Relaxed crystal structures

Tc4Os3Al (P4/mmm), relaxed in r2SCAN:
{"group": "P4/mmm", "cell": {"a": 2.767, "c": 14.763}, "sites": [["Tc", "2g", 0, 0, 0.2639], ["Tc", "2h", 0.5, 0.5, 0.1249], ["Os", "1a", 0, 0, 0], ["Os", "2h", 0.5, 0.5, 0.3815], ["Al", "1b", 0, 0, 0.5]]}

Tc4Os3Al (P-6m2), relaxed in r2SCAN:
{"group": "P-6m2", "cell": {"a": 5.476, "c": 4.342}, "sites": [["Al", "1a", 0, 0, 0], ["Os", "3j", 0.5007, 0.4993, 0], ["Tc", "3k", 0.1625, 0.8375, 0.5], ["Tc", "1f", "2/3", "1/3", 0.5]]}

Tc7Al (P-6m2), no spin, relaxed in r2SCAN:
{"group": "P-6m2", "cell": {"a": 5.479, "c": 4.362}, "sites": [["Al", "1a", 0, 0, 0], ["Tc", "3j", 0.4985, 0.5015, 0], ["Tc", "3k", 0.1635, 0.8365, 0.5], ["Tc", "1f", "2/3", "1/3", 0.5]]}

Tc4Os3Al (Pmma), relaxed in r2SCAN:
{"group": "Pmma", "cell": {"a": 25.385, "b": 2.769, "c": 6.441}, "sites": [["Os", "4i", 0.0115, 0, 0.2079], ["Tc", "4j", 0.072, 0.5, 0.9322], ["Tc", "4j", 0.052, 0.5, 0.5238], ["Os", "4i", 0.1351, 0, 0.6547], ["Os", "4i", 0.1176, 0, 0.2424], ["Tc", "4j", 0.1964, 0.5, 0.4089], ["Tc", "4j", 0.175, 0.5, 0.9694], ["Al", "2e", 0.25, 0, 0.139], ["Al", "2e", 0.25, 0, 0.7187]]}

Tc4Os3Al (P2/m), relaxed in r2SCAN:
{"group": "P2/m", "cell": {"a": 63.402, "b": 2.8, "c": 6.345, "beta": 93.41}, "sites": [["Os", "2m", 0.0041, 0, 0.2091], ["Tc", "2n", 0.0293, 0.5, 0.9497], ["Tc", "2n", 0.021, 0.5, 0.5353], ["Os", "2m", 0.0545, 0, 0.6928], ["Os", "2m", 0.0464, 0, 0.2762], ["Os", "2n", 0.0798, 0.5, 0.4342], ["Tc", "2n", 0.0714, 0.5, 0.0195], ["Os", "2m", 0.1048, 0, 0.1779], ["Os", "2m", 0.0967, 0, 0.7607], ["Tc", "2n", 0.1301, 0.5, 0.919], ["Tc", "2n", 0.1218, 0.5, 0.5044], ["Os", "2m", 0.1553, 0, 0.6615], ["Os", "2m", 0.1471, 0, 0.2447], ["Os", "2n", 0.1805, 0.5, 0.4032], ["Tc", "2n", 0.1722, 0.5, 0.9888], ["Os", "2m", 0.2056, 0, 0.1474], ["Os", "2m", 0.1974, 0, 0.7289], ["Tc", "2n", 0.2307, 0.5, 0.888], ["Tc", "2n", 0.2227, 0.5, 0.4751], ["Os", "2m", 0.2564, 0, 0.6319], ["Os", "2m", 0.2477, 0, 0.2122], ["Tc", "2n", 0.2809, 0.5, 0.3748], ["Tc", "2n", 0.2726, 0.5, 0.9597], ["Os", "2m", 0.3058, 0, 0.1129], ["Os", "2m", 0.2995, 0, 0.695], ["Tc", "2n", 0.3304, 0.5, 0.8821], ["Tc", "2n", 0.323, 0.5, 0.4395], ["Al", "2m", 0.3532, 0, 0.6425], ["Al", "2m", 0.3502, 0, 0.1921], ["Tc", "2n", 0.378, 0.5, 0.4207], ["Tc", "2n", 0.3763, 0.5, 0.9345], ["Tc", "2m", 0.4013, 0, 0.185], ["Tc", "2m", 0.4004, 0, 0.6977], ["Al", "2n", 0.4262, 0.5, 0.9528], ["Al", "2n", 0.4257, 0.5, 0.4597], ["Tc", "2m", 0.4513, 0, 0.72], ["Tc", "2m", 0.451, 0, 0.2221], ["Tc", "2n", 0.4749, 0.5, 0.4838], ["Tc", "2n", 0.4748, 0.5, 0.9864], ["Al", "2m", 0.5001, 0, 0.2494]]}

Tc4Os3Al (C2/m), relaxed in r2SCAN:
{"group": "C2/m", "cell": {"a": 9.894, "b": 2.806, "c": 80.769, "beta": 93.7}, "sites": [["Tc", "4i", 0.1775, 0, 0.0107], ["Os", "4i", 0.4501, 0, 0.015], ["Os", "4i", 0.8091, 0, 0.0362], ["Tc", "4i", 0.08, 0, 0.0406], ["Os", "4i", 0.4362, 0, 0.0618], ["Os", "4i", 0.7094, 0, 0.0662], ["Tc", "4i", 0.0655, 0, 0.0874], ["Os", "4i", 0.3364, 0, 0.0918], ["Os", "4i", 0.6955, 0, 0.1131], ["Tc", "4i", 0.9681, 0, 0.1173], ["Tc", "4i", 0.3232, 0, 0.1387], ["Os", "4i", 0.5958, 0, 0.143], ["Os", "4i", 0.9548, 0, 0.1642], ["Tc", "4i", 0.2256, 0, 0.1686], ["Os", "4i", 0.5817, 0, 0.1898], ["Os", "4i", 0.8549, 0, 0.1942], ["Tc", "4i", 0.211, 0, 0.2154], ["Os", "4i", 0.4824, 0, 0.2198], ["Os", "4i", 0.8411, 0, 0.2411], ["Tc", "4i", 0.1135, 0, 0.2453], ["Tc", "4i", 0.4686, 0, 0.2665], ["Os", "4i", 0.7429, 0, 0.2711], ["Os", "4i", 0.0977, 0, 0.2922], ["Os", "4i", 0.3727, 0, 0.2965], ["Tc", "4i", 0.7209, 0, 0.3161], ["Tc", "4i", 0.0103, 0, 0.3239], ["Al", "4i", 0.3308, 0, 0.3396], ["Tc", "4i", 0.6266, 0, 0.3491], ["Tc", "4i", 0.9467, 0, 0.3627], ["Al", "4i", 0.2492, 0, 0.3736], ["Tc", "4i", 0.5596, 0, 0.3863], ["Tc", "4i", 0.8712, 0, 0.3981], ["Al", "4i", 0.1801, 0, 0.4103], ["Tc", "4i", 0.4864, 0, 0.4219], ["Tc", "4i", 0.8008, 0, 0.4342], ["Al", "4i", 0.1075, 0, 0.446], ["Tc", "4i", 0.4151, 0, 0.458], ["Tc", "4i", 0.7285, 0, 0.4701], ["Al", "4i", 0.036, 0, 0.482], ["Tc", "4i", 0.343, 0, 0.4939]]}

Tc4Os3Al (P-1), relaxed in r2SCAN:
{"group": "P-1", "cell": {"a": 5.126, "b": 8.454, "c": 26.185, "alpha": 83.79, "beta": 86.88, "gamma": 90.08}, "sites": [["Os", "2i", 0.0325, 0.773, 0.0106], ["Tc", "2i", 0.3116, 0.0285, 0.0352], ["Tc", "2i", 0.2452, 0.4822, 0.0145], ["Os", "2i", 0.5925, 0.2819, 0.06], ["Os", "2i", 0.5267, 0.7361, 0.0393], ["Os", "2i", 0.8674, 0.5382, 0.0855], ["Os", "2i", 0.8019, 0.992, 0.0646], ["Tc", "2i", 0.1495, 0.7918, 0.1104], ["Tc", "2i", 0.0825, 0.2456, 0.0898], ["Os", "2i", 0.4291, 0.0471, 0.1352], ["Os", "2i", 0.3621, 0.5007, 0.1147], ["Tc", "2i", 0.7032, 0.3029, 0.1608], ["Tc", "2i", 0.6394, 0.7558, 0.1405], ["Os", "2i", 0.9873, 0.5532, 0.1853], ["Os", "2i", 0.9217, 0.0107, 0.1649], ["Os", "2i", 0.2594, 0.8072, 0.2101], ["Os", "2i", 0.1998, 0.2633, 0.1905], ["Os", "2i", 0.5378, 0.067, 0.2349], ["Os", "2i", 0.4753, 0.5189, 0.2158], ["Tc", "2i", 0.8174, 0.3211, 0.2586], ["Tc", "2i", 0.7551, 0.7776, 0.2393], ["Os", "2i", 0.1004, 0.5746, 0.2827], ["Os", "2i", 0.0322, 0.0303, 0.2644], ["Tc", "2i", 0.3792, 0.8299, 0.3066], ["Tc", "2i", 0.3313, 0.2813, 0.2942], ["Tc", "2i", 0.6352, 0.063, 0.3325], ["Tc", "2i", 0.5914, 0.5423, 0.3193], ["Al", "2i", 0.8915, 0.3055, 0.3546], ["Al", "2i", 0.8814, 0.7921, 0.3433], ["Tc", "2i", 0.1597, 0.5439, 0.3793], ["Tc", "2i", 0.1543, 0.0384, 0.3747], ["Tc", "2i", 0.4232, 0.7836, 0.4029], ["Tc", "2i", 0.4083, 0.2809, 0.3983], ["Al", "2i", 0.6945, 0.0261, 0.4291], ["Al", "2i", 0.6851, 0.5211, 0.4237], ["Tc", "2i", 0.9686, 0.2675, 0.452], ["Tc", "2i", 0.9658, 0.7645, 0.4496], ["Tc", "2i", 0.2278, 0.5086, 0.4768], ["Tc", "2i", 0.2214, 0.0073, 0.4737], ["Al", "2i", 0.5023, 0.752, 0.5019]]}

Tc4Os3Al (Pmm2), relaxed in r2SCAN:
{"group": "Pmm2", "cell": {"a": 2.762, "b": 4.347, "c": 9.406}, "sites": [["Al", "1a", 0, 0, 0], ["Tc", "1c", 0.5, 0, 0.2557], ["Tc", "1c", 0.5, 0, 0.7543], ["Os", "1a", 0, 0, 0.5033], ["Tc", "1b", 0, 0.5, 0.1676], ["Os", "1d", 0.5, 0.5, 0.4213], ["Os", "1b", 0, 0.5, 0.6704], ["Tc", "1d", 0.5, 0.5, 0.9208]]}

Tc4Os3Al (Pm), relaxed in r2SCAN:
{"group": "Pm", "cell": {"a": 8.127, "b": 4.306, "c": 29.097, "beta": 89.25}, "sites": [["Al", "1a", 0, 0, 0], ["Tc", "1a", 0.3388, 0, -0.0004], ["Tc", "1a", 0.6575, 0, -0.0034], ["Al", "1b", 0.2409, 0.5, 0.047], ["Tc", "1b", 0.5715, 0.5, 0.0459], ["Tc", "1b", 0.8989, 0.5, 0.0492], ["Al", "1a", 0.4479, 0, 0.0854], ["Tc", "1a", 0.7873, 0, 0.086], ["Tc", "1a", 0.1101, 0, 0.089], ["Al", "1b", 0.6659, 0.5, 0.1304], ["Tc", "1b", 1.0045, 0.5, 0.1313], ["Tc", "1b", 0.3274, 0.5, 0.1317], ["Al", "1a", 0.8768, 0, 0.172], ["Tc", "1a", 0.2172, 0, 0.1719], ["Tc", "1a", 0.5403, 0, 0.1724], ["Al", "1b", 0.0971, 0.5, 0.2171], ["Tc", "1b", 0.4324, 0.5, 0.2147], ["Tc", "1b", 0.7565, 0.5, 0.2159], ["Al", "1a", 0.3052, 0, 0.2581], ["Tc", "1a", 0.6455, 0, 0.2553], ["Tc", "1a", 0.9713, 0, 0.2565], ["Al", "1b", 0.5269, 0.5, 0.3021], ["Tc", "1b", 0.8664, 0.5, 0.3012], ["Tc", "1b", 0.188, 0.5, 0.3035], ["Al", "1a", 0.7281, 0, 0.3393], ["Tc", "1a", 0.0537, 0, 0.3389], ["Tc", "1a", 0.4006, 0, 0.3418], ["Os", "1b", 1.014, 0.5, 0.3912], ["Tc", "1b", 0.3447, 0.5, 0.3922], ["Tc", "1b", 0.6747, 0.5, 0.389], ["Os", "1a", 0.1835, 0, 0.4213], ["Os", "1a", 0.5138, 0, 0.4233], ["Tc", "1a", 0.8528, 0, 0.4202], ["Os", "1b", 0.511, 0.5, 0.4758], ["Os", "1b", 0.8433, 0.5, 0.4729], ["Tc", "1b", 0.1781, 0.5, 0.4737], ["Os", "1a", 0.6789, 0, 0.5023], ["Os", "1a", 1.0083, 0, 0.5014], ["Tc", "1a", 0.344, 0, 0.5018], ["Os", "1b", 1.0076, 0.5, 0.5561], ["Os", "1b", 0.3406, 0.5, 0.5566], ["Tc", "1b", 0.674, 0.5, 0.5569], ["Os", "1a", 0.1724, 0, 0.5843], ["Os", "1a", 0.506, 0, 0.5841], ["Tc", "1a", 0.8396, 0, 0.584], ["Os", "1b", 0.5036, 0.5, 0.6383], ["Os", "1b", 0.8369, 0.5, 0.6386], ["Tc", "1b", 0.1693, 0.5, 0.6385], ["Tc", "1a", 0.6685, 0, 0.6659], ["Os", "1a", 1.0022, 0, 0.6662], ["Tc", "1a", 0.3353, 0, 0.6662], ["Os", "1b", 0.9993, 0.5, 0.7203], ["Os", "1b", 0.3338, 0.5, 0.7206], ["Tc", "1b", 0.6667, 0.5, 0.7204], ["Os", "1a", 0.165, 0, 0.7477], ["Os", "1a", 0.4983, 0, 0.748], ["Tc", "1a", 0.8328, 0, 0.7482], ["Os", "1b", 0.4962, 0.5, 0.8027], ["Os", "1b", 0.8288, 0.5, 0.8024], ["Tc", "1b", 0.1631, 0.5, 0.8019], ["Os", "1a", 0.6621, 0, 0.8306], ["Os", "1a", 0.9947, 0, 0.8298], ["Tc", "1a", 0.3274, 0, 0.8309], ["Os", "1b", 0.9932, 0.5, 0.8839], ["Os", "1b", 0.324, 0.5, 0.8842], ["Tc", "1b", 0.6582, 0.5, 0.8849], ["Os", "1a", 0.161, 0, 0.9128], ["Os", "1a", 0.4912, 0, 0.9118], ["Tc", "1a", 0.8228, 0, 0.9123], ["Tc", "1b", 0.4849, 0.5, 0.9637], ["Os", "1b", 0.827, 0.5, 0.9639], ["Tc", "1b", 0.1386, 0.5, 0.9645]]}

Tc4Os3Al (C2/m), relaxed in r2SCAN:
{"group": "C2/m", "cell": {"a": 8.792, "b": 10.736, "c": 4.782, "beta": 90.72}, "sites": [["Tc", "8j", 0.1184, 0.1255, 0.3381], ["Tc", "8j", 0.131, 0.3781, 0.332], ["Os", "4i", 0.1203, 0, 0.8369], ["Os", "8j", 0.1245, 0.2524, 0.8361], ["Al", "4i", 0.3723, 0, 0.1681]]}

Tc4Os3Al (C2/m), no spin, relaxed in r2SCAN:
{"group": "C2/m", "cell": {"a": 8.78, "b": 10.813, "c": 4.762, "beta": 90.68}, "sites": [["Os", "8j", 0.1198, 0.1252, 0.3375], ["Tc", "8j", 0.1292, 0.3785, 0.3309], ["Os", "4i", 0.1192, 0, 0.8367], ["Tc", "8j", 0.1257, 0.2507, 0.832], ["Al", "4i", 0.3699, 0, 0.169]]}
